Relaxed structures: F-43m ZnS(110) on F-43m InAs(110)

4 cells of ZnS(110) on 3 of InAs(110), with [1-10] along [1-1-2]; the film is strained by −1.8% and −1.8% in the plane and +1.5% along its normal. The learned potential PET-MAD placed the film on the substrate, for up to three pairs of terminations. DFT then relaxed up to 6 Å on each side of the interface, with the rest of the substrate held and the rest of the film rigid, and the same atoms of each slab alone.

The strained slab of F-43m ZnS(110) alone (40 S and 40 Zn atoms), relaxed in r2SCAN+rVV10:
80
Lattice="4.3047 6.0877 0 -8.6093 6.0877 0 0 0 30.72" pbc="T T F"
S -1.714 4.913 6.542
S -6.019 7.958 6.542
S 0.438 7.957 6.542
S -3.867 11.002 6.542
Zn -1.913 2.771 7.126
Zn -6.219 5.815 7.126
Zn 0.239 5.815 7.126
Zn -4.066 8.86 7.126
Zn 1.637 2.539 8.529
Zn -2.667 5.584 8.529
Zn 3.79 5.584 8.529
Zn -0.515 8.628 8.528
S -0.551 1.804 8.649
S -4.855 4.848 8.649
S 1.602 4.847 8.649
S -2.703 7.892 8.649
S -1.648 4.86 10.522
S -5.952 7.904 10.523
S 0.504 7.904 10.522
S -3.799 10.947 10.523
Zn -1.614 2.553 10.571
Zn -5.919 5.597 10.571
Zn 0.538 5.597 10.571
Zn -3.766 8.641 10.571
S -0.554 1.802 12.47
Zn 1.626 2.544 12.471
S -4.858 4.846 12.47
S 1.599 4.846 12.47
Zn -2.679 5.588 12.471
Zn 3.778 5.588 12.471
S -2.706 7.89 12.47
Zn -0.527 8.632 12.471
Zn -1.603 2.544 14.399
S -1.63 4.846 14.398
Zn -5.907 5.588 14.399
Zn 0.549 5.588 14.399
S -5.935 7.89 14.398
S 0.522 7.89 14.398
Zn -3.755 8.632 14.399
S -3.782 10.933 14.398
S -0.554 1.802 16.326
Zn 1.626 2.544 16.326
S -4.858 4.846 16.326
S 1.599 4.846 16.326
Zn -2.679 5.588 16.326
Zn 3.778 5.588 16.326
S -2.706 7.89 16.326
Zn -0.527 8.632 16.326
Zn -1.603 2.544 18.254
S -1.63 4.846 18.253
Zn -5.907 5.588 18.254
Zn 0.549 5.588 18.254
S -5.935 7.89 18.253
S 0.522 7.89 18.253
Zn -3.755 8.632 18.254
S -3.782 10.933 18.253
Zn 1.616 2.553 20.15
Zn -2.688 5.597 20.15
Zn 3.769 5.597 20.15
Zn -0.536 8.641 20.15
S -0.569 1.816 20.203
S -4.874 4.86 20.203
S 1.583 4.86 20.203
S -2.721 7.904 20.203
S -1.626 4.847 22.074
S -5.931 7.891 22.074
S 0.526 7.891 22.074
S -3.778 10.935 22.074
Zn -1.591 2.54 22.195
Zn -5.896 5.584 22.195
Zn 0.561 5.584 22.195
Zn -3.744 8.628 22.195
Zn 1.314 2.764 23.595
Zn -2.991 5.808 23.595
Zn 3.466 5.808 23.595
Zn -0.838 8.852 23.595
S -0.641 1.864 24.178
S -4.946 4.908 24.178
S 1.511 4.908 24.178
S -2.793 7.952 24.178
